Relaxed structures from a DFT study of Ru on Al's site in YAl3N4 (Cm)

They can include metastable forms and reference structures, such as a clean host or a free molecule. Learned potentials proposed many of the starting structures, and made any amorphous part.

A periodic cell (Al26N36RuY9, charge -1), relaxed in r2SCAN:
72
Lattice="0 -9.8123 0 9.1326 0 5.0285 -8.6343 -4.9061 5.0669" pbc="T T T"
Y -0.05 -9.811 0.098
N 0.126 -4.906 1.323
N 0.169 -8.125 1.378
N 0.168 -1.684 1.377
Al 1.875 -8.154 2.102
Al 1.83 -4.904 2.074
Al 1.872 -1.653 2.101
Al -3.742 -9.814 2.213
Al -1.433 -8.102 2.32
Al -1.434 -1.708 2.32
Al -1.354 -4.906 2.444
N -1.845 -9.811 2.85
N 4.695 -8.164 3.392
N -1.24 -6.549 3.438
N 4.732 -4.906 3.431
N -1.24 -3.262 3.436
N 4.692 -1.645 3.39
N 1.232 -4.903 3.936
N 1.369 -8.081 3.994
N -4.643 -6.52 3.965
N -4.645 -3.29 3.964
N 1.365 -1.724 3.995
N -4.493 -9.81 4.145
Al 6.301 -8.146 4.43
Al 6.299 -1.667 4.428
Al -5.447 -11.416 4.508
Al -5.449 -8.206 4.509
Al 0.367 -6.529 4.476
Al -5.549 -4.906 4.497
Al 6.328 -4.906 4.466
Al 0.366 -3.279 4.477
Ru 0.838 -9.808 4.861
Y -2.733 -13.083 5.049
Y -2.376 -9.813 4.978
Y 3.17 -4.91 4.986
Y -2.732 -6.543 5.052
Y 3.325 -11.385 5.161
Y 3.328 -8.244 5.163
N 5.978 -1.812 6.349
N -2.544 -11.435 6.381
N -2.545 -8.193 6.382
N 5.978 -8.003 6.351
N 3.316 -6.491 6.385
N -2.566 -4.906 6.398
N 3.315 -3.326 6.385
N -5.817 -11.439 6.549
N -5.818 -8.183 6.549
N 0.094 -6.539 6.534
N -5.833 -4.904 6.541
N 6.025 -4.906 6.497
N 0.095 -3.274 6.534
N 3.633 -9.817 6.585
N 0.158 -9.812 6.749
Al 5.032 -6.495 7.099
Al 5.031 -3.318 7.098
Al -0.877 -11.487 7.181
Al -0.879 -8.138 7.182
Al -0.871 -4.906 7.164
Al -4.042 -11.424 7.484
Al 2.03 -9.813 7.522
Al -4.043 -8.2 7.485
Al 1.883 -6.53 7.525
Al -4.058 -4.904 7.508
Al 1.881 -3.283 7.525
N 2.077 -11.456 8.502
N 2.077 -8.17 8.502
N 1.941 -4.907 8.546
N -1.406 -11.442 9.007
N -1.408 -8.181 9.008
N -1.442 -4.906 9.02
Y 0.544 -11.447 10.061
Y 0.544 -8.177 10.062

A periodic cell (Al26N36RuY9, charge -1, atomic moments summing to 1.7 μB), relaxed in r2SCAN:
72
Lattice="0 -9.8123 0 9.1326 0 5.0285 -8.6343 -4.9061 5.0669" pbc="T T T"
Y -0.01 -9.812 0.005
N 0.17 -8.116 1.262
N 0.138 -4.908 1.333
N 0.171 -1.697 1.262
Al 1.849 -8.129 2.047
Al 1.848 -1.681 2.048
Al 1.847 -4.906 2.073
Al -1.294 -8.135 2.394
Al -1.363 -4.907 2.426
Al -1.293 -1.676 2.393
N -1.144 -9.812 3.21
N 4.679 -8.169 3.431
N -1.254 -6.523 3.427
N 4.701 -4.906 3.433
N -1.254 -3.29 3.425
N 4.678 -1.642 3.431
N 1.288 -7.961 3.861
N 1.27 -4.904 3.939
N 1.287 -1.848 3.863
N -4.523 -9.813 3.994
N 7.165 -6.555 3.971
N -4.62 -6.528 3.965
N -4.62 -3.285 3.966
N 7.165 -3.257 3.973
N 7.184 0 3.956
Al -5.457 -11.437 4.498
Al -5.458 -8.189 4.5
Al 6.286 -8.181 4.478
Al 0.364 -6.485 4.451
Al -5.52 -4.907 4.485
Al 6.295 -4.907 4.471
Al 0.364 -3.325 4.451
Al 6.285 -1.631 4.478
Ru 0.476 -9.81 4.633
Y 3.133 -11.428 5.024
Y -2.506 -9.81 4.983
Y 3.134 -8.201 5.022
Y 3.188 -4.91 5.025
Y -2.71 -13.08 5.063
Y -2.71 -6.546 5.064
N -2.554 -11.422 6.39
N 3.398 -9.815 6.416
N -2.555 -8.202 6.393
N 3.355 -6.552 6.367
N -2.578 -4.906 6.413
N 3.355 -3.268 6.367
N -5.789 -11.428 6.505
N -5.789 -8.196 6.506
N 6.036 -8.165 6.492
N 0.097 -6.538 6.542
N -5.832 -4.906 6.523
N 6.008 -4.907 6.488
N 0.098 -3.275 6.541
N 6.037 -1.649 6.493
N 0.131 -9.811 6.825
Al 5.102 -9.812 7.123
Al 5.058 -6.551 7.113
Al 5.057 -3.263 7.114
Al -0.874 -11.46 7.188
Al -0.874 -8.164 7.189
Al -0.873 -4.906 7.162
Al -4.043 -11.431 7.5
Al -4.044 -8.194 7.5
Al 1.903 -6.545 7.508
Al -4.07 -4.906 7.52
Al 1.902 -3.27 7.508
Al 1.947 -9.814 7.553
N 2.079 -11.46 8.505
N 2.079 -8.168 8.506
N 2.001 -4.908 8.489
Y 0.507 -11.412 10.027
Y 0.507 -8.215 10.029

A periodic cell (Al26N36RuY9, charge -1, atomic moments summing to 3.5 μB), relaxed in r2SCAN:
72
Lattice="0 -9.8123 0 9.1326 0 5.0285 -8.6343 -4.9061 5.0669" pbc="T T T"
Y -0.004 -9.814 0.021
N 0.172 -8.127 1.295
N 0.142 -4.908 1.325
N 0.172 -1.686 1.295
Al 1.873 -8.13 2.045
Al 1.871 -1.681 2.046
Al 1.851 -4.906 2.066
Al -1.336 -8.138 2.38
Al -1.351 -4.906 2.429
Al -1.336 -1.671 2.382
N -1.31 -9.81 3.189
N 4.687 -8.177 3.424
N -1.242 -6.53 3.422
N 4.706 -4.907 3.431
N -1.242 -3.281 3.422
N 4.687 -1.636 3.423
N 1.336 -7.972 3.867
N 1.271 -4.904 3.934
N 1.333 -1.834 3.87
N -4.544 -9.812 3.997
N 7.17 -6.558 3.979
N -4.62 -6.529 3.962
N -4.62 -3.284 3.962
N 7.171 -3.255 3.981
Al 0.375 -6.495 4.449
Al 0.375 -3.315 4.449
Al -5.463 -11.437 4.493
Al -5.464 -8.189 4.493
Al 6.291 -8.18 4.472
Al -5.518 -4.907 4.482
Al 6.302 -4.907 4.473
Al 6.291 -1.633 4.471
Ru 0.469 -9.808 4.555
Y 3.18 -11.429 5.041
Y -2.536 -9.813 5.013
Y 3.18 -8.198 5.041
Y 3.189 -4.909 5.017
Y -2.708 -13.081 5.057
Y -2.707 -6.547 5.058
N -2.555 -11.443 6.401
N 3.402 -9.814 6.433
N -2.555 -8.184 6.403
N 3.352 -6.539 6.371
N -2.567 -4.908 6.404
N 3.35 -3.277 6.371
N -5.784 -11.426 6.499
N -5.784 -8.198 6.5
N 6.015 -8.15 6.472
N 0.1 -6.541 6.533
N -5.823 -4.906 6.517
N 6.015 -4.906 6.493
N 0.099 -3.273 6.533
N 6.015 -1.663 6.471
N 0.108 -9.814 6.855
Al 5.117 -9.812 7.142
Al 5.055 -6.54 7.112
Al 5.054 -3.272 7.113
Al -0.874 -11.452 7.194
Al -0.874 -8.174 7.195
Al -0.867 -4.907 7.161
Al -4.041 -11.437 7.502
Al -4.042 -8.189 7.501
Al 1.895 -6.542 7.505
Al -4.059 -4.907 7.508
Al 1.894 -3.273 7.505
Al 1.928 -9.814 7.558
N 2.069 -11.466 8.505
N 2.069 -8.162 8.505
N 1.996 -4.908 8.494
N -1.44 -4.906 9.025
Y 0.509 -11.427 10.041
Y 0.51 -8.199 10.043

A periodic cell (Al26N36RuY9, charge +1), relaxed in r2SCAN:
72
Lattice="0 -9.8123 0 9.1326 0 5.0285 -8.6343 -4.9061 5.0669" pbc="T T T"
N 0.172 -8.159 1.326
N 0.17 -1.646 1.326
N 0.155 -4.905 1.359
Al 1.881 -8.173 2.036
Al 1.878 -1.636 2.038
Al 1.863 -4.905 2.092
Al -1.298 -8.127 2.436
Al -1.344 -4.905 2.447
Al -1.299 -1.679 2.436
N -1.144 -9.81 3.393
N 4.724 -8.17 3.432
N 4.724 -4.907 3.436
N 4.725 -1.643 3.432
N -1.218 -6.525 3.453
N -1.217 -3.283 3.451
N 1.279 -8.116 3.926
N 1.28 -1.694 3.928
N -4.62 -9.812 3.961
N -4.63 -6.537 3.971
N 1.307 -4.904 3.968
N -4.63 -3.274 3.971
Al -5.498 -11.452 4.493
Al -5.499 -8.173 4.493
Al 6.33 -8.183 4.474
Al 0.372 -6.491 4.491
Al -5.514 -4.907 4.474
Al 6.327 -4.906 4.468
Al 0.374 -3.318 4.492
Al 6.331 -1.631 4.473
Ru 0.431 -9.809 4.628
Y -2.681 -9.813 5.02
Y 3.216 -8.169 5.026
Y 3.217 -1.644 5.028
Y -8.615 -11.43 5.057
Y -8.613 -8.19 5.061
Y -2.719 -6.539 5.065
Y -8.626 -4.904 5.061
Y 3.241 -4.908 5.055
Y -2.718 -3.277 5.064
N -2.55 -11.428 6.389
N 3.37 -9.812 6.364
N -2.551 -8.2 6.39
N 3.374 -6.558 6.385
N -2.552 -4.908 6.409
N 3.373 -3.258 6.386
N -5.798 -11.443 6.531
N -5.8 -8.179 6.53
N 6.056 -8.182 6.521
N 0.11 -6.543 6.522
N -5.801 -4.905 6.53
N 6.03 -4.905 6.499
N 0.109 -3.272 6.522
N 6.054 -1.628 6.52
N 0.14 -9.813 6.626
Al 5.075 -9.811 7.114
Al 5.075 -6.545 7.135
Al 5.074 -3.265 7.135
Al -0.881 -11.495 7.18
Al -0.882 -8.131 7.18
Al -0.856 -4.907 7.156
Al -4.03 -11.436 7.514
Al -4.032 -8.189 7.514
Al 1.9 -6.545 7.503
Al -4.027 -4.907 7.524
Al 1.898 -3.27 7.503
Al 1.968 -9.813 7.553
N 2.029 -11.452 8.493
N 2.03 -8.175 8.494
N 2.006 -4.908 8.478
N -1.424 -11.453 9.026
N -1.422 -8.172 9.027
N -1.423 -4.906 9.019

A periodic cell (Al26N36RuY9, charge +1, atomic moments summing to 1.8 μB), relaxed in r2SCAN:
72
Lattice="0 -9.8123 0 9.1326 0 5.0285 -8.6343 -4.9061 5.0669" pbc="T T T"
N 0.182 -8.174 1.335
N 0.142 -4.929 1.345
N 0.171 -1.701 1.286
Al 1.886 -8.181 2.035
Al 1.875 -1.67 2
Al 1.85 -4.916 2.08
Al -1.314 -8.141 2.406
Al -1.359 -4.929 2.434
Al -1.318 -1.73 2.38
N -1.152 -9.871 3.288
N 4.7 -8.158 3.43
N 4.718 -4.902 3.428
N -1.247 -3.312 3.436
N 4.691 -1.637 3.439
N -1.229 -6.553 3.45
N 1.207 -1.722 3.867
N -4.589 -9.812 3.97
N 1.235 -8.125 3.972
N -4.632 -6.525 3.965
N 1.293 -4.915 3.96
N -4.642 -3.272 3.958
Al -5.493 -11.441 4.483
Al -5.484 -8.172 4.489
Al 6.317 -8.173 4.461
Al 0.354 -6.49 4.514
Al -5.526 -4.9 4.467
Al 6.318 -4.902 4.462
Al 0.344 -3.343 4.471
Al 6.308 -1.629 4.472
Ru 0.404 -9.839 4.555
Y 3.155 -11.438 5.014
Y -2.631 -9.786 5
Y 3.203 -8.171 5.041
Y 3.234 -4.906 5.042
Y 9.123 -0.018 5.032
Y -2.734 -13.067 5.062
Y -2.727 -6.522 5.066
N -2.544 -11.399 6.38
N 3.399 -9.819 6.371
N -2.554 -8.18 6.388
N 3.364 -6.547 6.38
N -2.564 -4.885 6.411
N 3.357 -3.243 6.363
N -5.8 -11.45 6.528
N -5.795 -8.196 6.52
N 6.049 -8.177 6.509
N 0.102 -6.519 6.528
N -5.811 -4.916 6.532
N 6.016 -4.91 6.49
N 0.106 -3.254 6.509
N 6.048 -1.647 6.501
N 0.168 -9.758 6.651
Al 5.093 -9.822 7.114
Al 5.065 -6.541 7.127
Al 5.06 -3.265 7.118
Al -0.868 -11.459 7.17
Al -0.877 -8.121 7.177
Al -0.865 -4.887 7.158
Al -4.029 -11.424 7.504
Al 1.969 -9.792 7.542
Al -4.034 -8.187 7.508
Al 1.895 -6.529 7.506
Al -4.04 -4.902 7.525
Al 1.893 -3.259 7.497
N 2.031 -11.434 8.485
N 2.056 -8.159 8.487
N 1.99 -4.891 8.483
N -1.439 -14.71 9.017
N -1.425 -11.445 9.02
N -1.442 -8.161 9.024
Y 0.517 -8.228 10.044
Y 0.521 -11.46 10.076

A periodic cell (Al26N36RuY9, charge +3, atomic moments summing to 1.8 μB), relaxed in r2SCAN:
72
Lattice="0 -9.8123 0 9.1326 0 5.0285 -8.6343 -4.9061 5.0669" pbc="T T T"
N 0.175 -8.171 1.367
N 0.146 -4.907 1.351
N 0.173 -1.639 1.366
Al 1.919 -8.186 1.964
Al 1.916 -1.626 1.965
Al 1.854 -4.907 2.085
Al -1.333 -8.09 2.415
Al -1.35 -4.906 2.438
Al -1.334 -1.72 2.415
N -1.125 -9.812 3.413
N 4.71 -8.167 3.429
N 4.727 -4.907 3.421
N 4.709 -1.648 3.429
N -1.211 -6.53 3.463
N -1.212 -3.282 3.463
N 1.225 -11.411 3.934
N -4.637 -9.812 3.944
N 1.223 -8.217 3.934
N -4.651 -6.539 3.952
N 1.305 -4.905 3.973
N -4.652 -3.272 3.952
Al -5.526 -4.907 4.442
Al -5.509 -11.454 4.473
Al -5.51 -8.17 4.474
Al 6.323 -8.182 4.46
Al 0.339 -6.452 4.532
Al 6.332 -4.907 4.452
Al 0.338 -3.361 4.532
Al 6.323 -1.633 4.46
Ru 0.423 -9.812 4.552
Y -2.722 -9.811 5.037
Y 9.121 -9.812 5.032
Y 3.228 -8.157 5.029
Y 3.226 -1.648 5.031
Y -8.613 -11.44 5.061
Y -8.612 -8.185 5.062
Y -2.75 -6.532 5.052
Y 3.259 -4.911 5.051
Y -2.75 -3.287 5.053
N 3.395 -9.81 6.334
N -2.567 -11.434 6.378
N -2.567 -8.194 6.378
N 3.365 -6.558 6.377
N -2.551 -4.909 6.4
N 3.364 -3.255 6.376
N -5.807 -11.446 6.526
N 0.099 -9.817 6.463
N -5.809 -8.179 6.525
N 6.059 -8.179 6.518
N 0.106 -6.54 6.511
N -5.787 -4.906 6.51
N 6.03 -4.905 6.493
N 0.106 -3.275 6.512
N 6.057 -1.633 6.518
Al 5.088 -9.812 7.107
Al 5.065 -6.537 7.127
Al 5.064 -3.274 7.126
Al -0.909 -11.539 7.17
Al -0.91 -8.087 7.171
Al -0.865 -4.908 7.159
Al -4.039 -11.435 7.511
Al -4.04 -8.191 7.51
Al 1.892 -6.539 7.496
Al -4.014 -4.907 7.523
Al 1.891 -3.274 7.496
Al 2.034 -9.811 7.559
N 2.007 -11.443 8.469
N 2.009 -8.182 8.47
N 1.979 -4.907 8.477
N -1.415 -11.456 9.01
N -1.415 -8.17 9.011
N -1.433 -4.907 9.017

A periodic cell (Al26N36RuY9, charge -3, atomic moments summing to 1.7 μB), relaxed in r2SCAN:
72
Lattice="0 -9.8123 0 9.1326 0 5.0285 -8.6343 -4.9061 5.0669" pbc="T T T"
Y -0.036 -9.81 0.066
N 0.16 -8.106 1.317
N 0.115 -4.907 1.291
N 0.162 -1.705 1.317
Al 1.864 -8.128 2.096
Al 1.819 -4.905 2.051
Al 1.864 -1.681 2.097
Al -3.745 -9.813 2.226
Al -1.422 -8.101 2.295
Al -1.421 -1.715 2.297
Al -1.353 -4.908 2.427
N -1.812 -9.813 2.829
N 4.679 -8.174 3.392
N -1.251 -6.551 3.416
N 4.704 -4.907 3.426
N -1.249 -3.266 3.414
N 4.678 -1.64 3.389
N 1.433 -7.968 3.895
N 1.183 -4.903 3.907
N 1.436 -1.84 3.897
N 7.173 -9.812 3.968
N 7.168 -6.558 3.971
N -4.626 -6.517 3.954
N -4.626 -3.292 3.953
N 7.168 -3.252 3.97
N -4.432 -9.81 4.129
Al 0.387 -6.561 4.43
Al 0.388 -3.247 4.431
Al 6.268 -1.66 4.449
Al -5.424 -11.397 4.484
Al -5.427 -8.226 4.485
Al 6.269 -8.152 4.451
Al -5.538 -4.905 4.492
Al 6.3 -4.906 4.47
Y -2.713 -13.073 5.044
Y -2.256 -9.824 4.999
Ru 0.78 -9.812 4.997
Y -2.715 -6.546 5.049
Y 3.119 -4.909 4.953
Y 3.262 -11.388 5.135
Y 3.257 -8.242 5.135
N -2.576 -11.44 6.385
N -2.575 -8.191 6.382
N 5.974 -8.009 6.368
N 3.312 -6.481 6.372
N -2.578 -4.905 6.396
N 3.314 -3.337 6.371
N 5.976 -1.804 6.367
N -5.814 -11.423 6.496
N -5.812 -8.2 6.495
N -5.839 -4.905 6.503
N 6.012 -4.907 6.492
N 3.642 -9.815 6.572
N 0.08 -6.533 6.561
N 0.081 -3.278 6.562
N 0.007 -9.811 7.017
Al 5.023 -6.499 7.086
Al 5.024 -3.315 7.085
Al -0.906 -11.462 7.207
Al -0.907 -8.162 7.207
Al -0.882 -4.905 7.172
Al 1.959 -9.814 7.436
Al -4.071 -11.43 7.475
Al -4.069 -8.197 7.473
Al 1.879 -6.539 7.513
Al -4.085 -4.907 7.499
Al 1.88 -3.276 7.512
N 2.109 -11.458 8.482
N 2.106 -8.17 8.484
N 1.96 -4.907 8.531
Y 0.533 -11.429 9.993
Y 0.531 -8.197 9.995

A periodic cell (Al26N36RuY9, charge -2, atomic moments summing to 0.9 μB), relaxed in r2SCAN:
72
Lattice="0 -9.8123 0 9.1326 0 5.0285 -8.6343 -4.9061 5.0669" pbc="T T T"
Y -0.033 -9.812 0.082
N 0.171 -8.116 1.344
N 0.135 -4.906 1.316
N 0.171 -1.694 1.344
Al 1.875 -8.154 2.099
Al 1.841 -4.904 2.065
Al 1.874 -1.652 2.099
Al -3.736 -9.813 2.227
Al -1.413 -8.106 2.316
Al -1.414 -1.704 2.315
Al -1.336 -4.906 2.445
N -1.822 -9.811 2.86
N 4.693 -8.171 3.402
N -1.225 -6.552 3.433
N 4.73 -4.906 3.438
N -1.226 -3.259 3.431
N 4.692 -1.638 3.399
N 1.399 -8.065 3.935
N 1.238 -4.902 3.927
N 1.394 -1.739 3.936
N 7.199 -6.553 3.978
N -4.623 -6.519 3.965
N -4.624 -3.29 3.964
N 7.199 -3.26 3.978
N 7.195 0 3.961
N -4.468 -9.811 4.145
Al 6.29 -1.658 4.449
Al -5.434 -11.411 4.506
Al -5.435 -8.212 4.508
Al 6.291 -8.156 4.451
Al 0.397 -6.555 4.459
Al -5.534 -4.905 4.494
Al 6.323 -4.906 4.483
Al 0.395 -3.253 4.46
Y -2.341 -9.813 4.997
Ru 0.803 -9.809 5.006
Y 3.163 -4.909 4.983
Y -2.713 -13.077 5.052
Y 3.291 -11.373 5.146
Y 3.293 -8.255 5.149
Y -2.712 -6.548 5.054
N -2.558 -11.44 6.391
N -2.558 -8.187 6.391
N 5.987 -8.011 6.371
N 3.325 -6.495 6.378
N -2.564 -4.906 6.4
N 3.324 -3.321 6.377
N 5.987 -1.803 6.368
N -5.804 -11.434 6.533
N -5.804 -8.188 6.533
N 0.093 -6.547 6.55
N -5.822 -4.904 6.517
N 6.026 -4.906 6.51
N 0.093 -3.264 6.55
N 3.647 -9.816 6.583
N 0.058 -9.813 6.939
Al 5.037 -6.503 7.1
Al 5.035 -3.309 7.098
Al -0.899 -11.473 7.22
Al -0.899 -8.151 7.22
Al -0.868 -4.906 7.166
Al -4.05 -11.43 7.492
Al 2.002 -9.813 7.489
Al -4.05 -8.195 7.491
Al 1.891 -6.537 7.519
Al -4.062 -4.905 7.507
Al 1.89 -3.275 7.518
N 2.101 -11.458 8.498
N 2.102 -8.167 8.499
N 1.96 -4.906 8.534
Y 0.548 -11.43 10.034
Y 0.547 -8.193 10.035

A periodic cell (Al26N36RuY9, charge -2, atomic moments summing to 2.6 μB), relaxed in r2SCAN:
72
Lattice="0 -9.8123 0 9.1326 0 5.0285 -8.6343 -4.9061 5.0669" pbc="T T T"
Y -0.027 -9.809 0.098
N 0.124 -4.904 1.323
N 0.166 -8.11 1.362
N 0.171 -1.695 1.366
Al 1.883 -8.124 2.103
Al 1.831 -4.903 2.075
Al 1.882 -1.678 2.113
Al -3.767 -9.811 2.229
Al -1.432 -8.098 2.317
Al -1.429 -1.713 2.318
Al -1.356 -4.905 2.446
N -1.821 -9.811 2.855
N 4.694 -8.17 3.404
N -1.25 -6.544 3.437
N 4.722 -4.908 3.439
N -1.248 -3.265 3.438
N 4.697 -1.647 3.4
N 1.427 -7.926 3.928
N 1.204 -4.899 3.932
N 1.421 -1.863 3.945
N 7.195 -9.813 3.977
N 7.2 -6.55 3.967
N -4.628 -6.522 3.97
N -4.629 -3.288 3.968
N 7.204 -3.264 3.966
N -4.466 -9.809 4.132
Al 6.296 -8.15 4.447
Al 6.299 -1.665 4.445
Al -5.436 -11.408 4.506
Al -5.437 -8.215 4.507
Al 0.374 -6.515 4.475
Al -5.535 -4.905 4.502
Al 6.322 -4.906 4.477
Al 0.376 -3.286 4.477
Ru 0.828 -9.79 4.566
Y -2.338 -9.819 5.004
Y 3.141 -4.91 4.977
Y -2.718 -13.082 5.066
Y 3.304 -11.385 5.142
Y 3.295 -8.248 5.147
Y -2.717 -6.547 5.069
N -2.546 -11.437 6.396
N -2.543 -8.197 6.396
N 5.959 -8.019 6.37
N 3.316 -6.49 6.389
N -2.567 -4.909 6.416
N 3.317 -3.328 6.386
N 5.965 -1.795 6.369
N -5.801 -11.424 6.517
N -5.802 -8.194 6.52
N -5.827 -4.903 6.524
N 6.019 -4.907 6.501
N 3.591 -9.82 6.583
N 0.095 -6.535 6.556
N 0.093 -3.279 6.558
N 0.095 -9.819 6.883
Al 5.027 -6.494 7.105
Al 5.029 -3.318 7.104
Al -0.863 -11.444 7.199
Al -0.86 -8.188 7.197
Al -0.869 -4.907 7.183
Al -4.044 -11.427 7.489
Al 1.956 -9.815 7.514
Al -4.044 -8.203 7.488
Al 1.88 -6.531 7.529
Al -4.069 -4.907 7.516
Al 1.881 -3.284 7.528
N 2.094 -11.463 8.504
N 2.092 -8.167 8.504
N 1.957 -4.908 8.55
Y 0.537 -11.433 10.039
Y 0.538 -8.185 10.044

A periodic cell (Al26N36RuY9, atomic moments summing to 2.6 μB), relaxed in r2SCAN:
72
Lattice="0 -9.8123 0 9.1326 0 5.0285 -8.6343 -4.9061 5.0669" pbc="T T T"
Y -0.004 -9.813 0.032
N 0.186 -8.114 1.298
N 0.145 -4.906 1.349
N 0.187 -1.697 1.298
Al 1.871 -8.136 2.054
Al 1.853 -4.906 2.09
Al 1.871 -1.675 2.054
Al -1.308 -8.108 2.388
Al -1.357 -4.905 2.439
Al -1.307 -1.701 2.387
N -1.152 -9.811 3.195
N 4.69 -8.164 3.445
N -1.246 -6.521 3.447
N 4.721 -4.906 3.442
N -1.245 -3.289 3.447
N 4.69 -1.647 3.444
N 1.243 -8.014 3.918
N 1.244 -1.797 3.92
N -4.539 -9.813 3.993
N 7.197 -9.811 3.972
N -4.622 -6.526 3.977
N 7.194 -6.549 3.967
N 1.288 -4.905 3.963
N -4.622 -3.284 3.977
N 7.196 -3.262 3.968
Al -5.461 -11.441 4.506
Ru 0.432 -9.812 4.524
Al -5.46 -8.184 4.506
Al 6.307 -8.174 4.48
Al 0.356 -6.471 4.492
Al -5.518 -4.906 4.495
Al 6.318 -4.906 4.474
Al 0.357 -3.341 4.492
Al 6.307 -1.637 4.479
Y 3.166 -11.448 5.041
Y -2.54 -9.808 4.989
Y 3.165 -8.178 5.04
Y 3.22 -4.909 5.041
Y -2.717 -13.085 5.08
Y -2.717 -6.544 5.081
N -2.539 -11.415 6.392
N 3.41 -9.813 6.397
N -2.539 -8.209 6.396
N 3.366 -6.55 6.384
N -2.565 -4.907 6.431
N 3.365 -3.266 6.383
N -5.782 -11.431 6.53
N -5.783 -8.193 6.53
N 6.045 -8.161 6.503
N 0.107 -6.533 6.543
N 6.019 -4.905 6.497
N 0.107 -3.277 6.543
N 6.047 -1.65 6.502
N -5.824 -4.905 6.553
N 0.179 -9.813 6.739
Al 5.107 -9.811 7.125
Al 5.069 -6.542 7.131
Al 5.068 -3.268 7.131
Al -0.854 -11.46 7.181
Al -0.852 -8.164 7.182
Al -0.862 -4.904 7.18
Al -4.024 -11.426 7.512
Al -4.025 -8.198 7.512
Al 1.906 -6.54 7.52
Al -4.052 -4.905 7.536
Al 1.905 -3.273 7.519
Al 1.965 -9.813 7.557
N 2.078 -11.454 8.505
N 2.079 -8.172 8.505
N 1.999 -4.906 8.507
Y 0.525 -11.414 10.047
Y 0.527 -8.209 10.047

A periodic cell (Al26N36RuY9, atomic moments summing to 4.4 μB), relaxed in r2SCAN:
72
Lattice="0 -9.8123 0 9.1326 0 5.0285 -8.6343 -4.9061 5.0669" pbc="T T T"
Y 0.013 -9.812 0.011
N 0.168 -8.156 1.338
N 0.156 -4.907 1.345
N 0.169 -1.656 1.337
Al 1.891 -8.146 2.045
Al 1.891 -1.664 2.047
Al 1.863 -4.906 2.083
Al -1.343 -8.142 2.412
Al -1.334 -4.906 2.445
Al -1.342 -1.671 2.412
N -1.283 -9.812 3.311
N 4.711 -8.181 3.434
N -1.213 -6.537 3.437
N 4.718 -4.907 3.436
N -1.213 -3.275 3.437
N 4.712 -1.634 3.434
N 1.354 -8.027 3.888
N 1.353 -1.778 3.89
N -4.589 -9.811 3.992
N 7.196 -6.552 3.973
N -4.614 -6.533 3.972
N 1.28 -4.903 3.952
N -4.614 -3.275 3.972
N 7.197 -3.258 3.974
Al -5.484 -11.446 4.495
Ru 0.46 -9.809 4.524
Al -5.483 -8.177 4.495
Al 6.321 -8.178 4.469
Al 0.393 -6.502 4.473
Al -5.506 -4.905 4.481
Al 6.322 -4.905 4.474
Al 0.393 -3.307 4.474
Al 6.321 -1.633 4.469
Y -2.641 -9.811 5.05
Y 3.206 -4.906 5.033
Y -2.69 -13.077 5.064
Y 3.223 -11.437 5.057
Y 3.223 -8.188 5.057
Y -2.69 -6.55 5.064
N -2.555 -11.442 6.412
N 3.391 -9.813 6.427
N -2.554 -8.184 6.413
N 3.365 -6.537 6.39
N -2.553 -4.907 6.409
N 3.364 -3.276 6.389
N -5.787 -11.434 6.51
N -5.787 -8.189 6.51
N 6.022 -8.162 6.487
N 0.113 -6.543 6.527
N -5.806 -4.905 6.518
N 6.031 -4.905 6.504
N 0.113 -3.269 6.528
N 6.022 -1.649 6.488
N 0.1 -9.813 6.757
Al 5.067 -6.534 7.13
Al 5.067 -3.276 7.129
Al -0.868 -11.456 7.187
Al 5.102 -9.811 7.151
Al -0.867 -8.168 7.188
Al -0.852 -4.906 7.157
Al -4.038 -11.444 7.517
Al -4.038 -8.182 7.517
Al 1.896 -6.542 7.512
Al -4.039 -4.907 7.515
Al 1.895 -3.273 7.511
Al 1.92 -9.813 7.553
N 2.046 -11.461 8.504
N 2.047 -8.166 8.505
N 2.009 -4.907 8.494
N -1.422 -4.905 9.024
Y 0.516 -11.438 10.074
Y 0.516 -8.188 10.075

A periodic cell (Al26N36RuY9, charge +2, atomic moments summing to 0.9 μB), relaxed in r2SCAN:
72
Lattice="0 -9.8123 0 9.1326 0 5.0285 -8.6343 -4.9061 5.0669" pbc="T T T"
Y 0 -9.81 0.005
N 0.186 -8.161 1.348
N 0.184 -1.647 1.348
N 0.153 -4.906 1.353
Al 1.912 -8.18 2
Al 1.909 -1.631 2.003
Al 1.862 -4.906 2.087
Al -1.315 -8.103 2.414
Al -1.35 -4.905 2.437
Al -1.316 -1.705 2.416
N -1.149 -9.81 3.377
N 4.716 -8.166 3.434
N 4.732 -4.907 3.427
N 4.716 -1.647 3.434
N -1.222 -6.525 3.454
N -1.221 -3.285 3.454
N 1.217 -8.175 3.938
N 1.22 -1.639 3.94
N -4.626 -9.811 3.951
N -4.639 -6.537 3.958
N 1.307 -4.906 3.97
N -4.64 -3.274 3.958
Al -5.501 -11.452 4.478
Al -5.503 -8.172 4.478
Al 6.33 -8.18 4.466
Al 0.345 -6.471 4.511
Al -5.518 -4.907 4.456
Al 6.337 -4.906 4.458
Al 0.347 -3.341 4.511
Al 6.33 -1.633 4.467
Ru 0.392 -9.811 4.573
Y -2.699 -9.815 5.022
Y 3.209 -8.168 5.022
Y 3.256 -4.901 5.049
Y 3.21 -1.643 5.025
Y -8.608 -11.435 5.055
Y -8.606 -8.188 5.058
Y -2.734 -6.536 5.062
Y -2.734 -3.28 5.061
N 3.4 -9.812 6.345
N -2.544 -11.428 6.38
N -2.547 -8.201 6.381
N 3.372 -6.559 6.374
N -2.548 -4.908 6.407
N 3.37 -3.251 6.377
N -5.794 -11.444 6.529
N -5.796 -8.178 6.528
N 6.063 -8.178 6.515
N 0.114 -6.539 6.515
N -5.787 -4.906 6.524
N 6.028 -4.904 6.49
N 0.113 -3.277 6.515
N 6.063 -1.632 6.515
N 0.172 -9.816 6.556
Al 5.091 -9.811 7.106
Al 5.073 -6.541 7.127
Al 5.072 -3.267 7.127
Al -0.88 -11.512 7.169
Al -0.882 -8.113 7.17
Al -0.855 -4.907 7.158
Al -4.021 -11.433 7.51
Al 2.003 -9.812 7.545
Al -4.024 -8.192 7.512
Al 1.9 -6.541 7.499
Al -4.014 -4.906 7.527
Al 1.897 -3.272 7.499
N 2.023 -11.447 8.479
N 2.023 -8.178 8.478
N 1.993 -4.907 8.48
N -1.413 -11.454 9.013
N -1.411 -8.17 9.015
N -1.425 -4.906 9.018
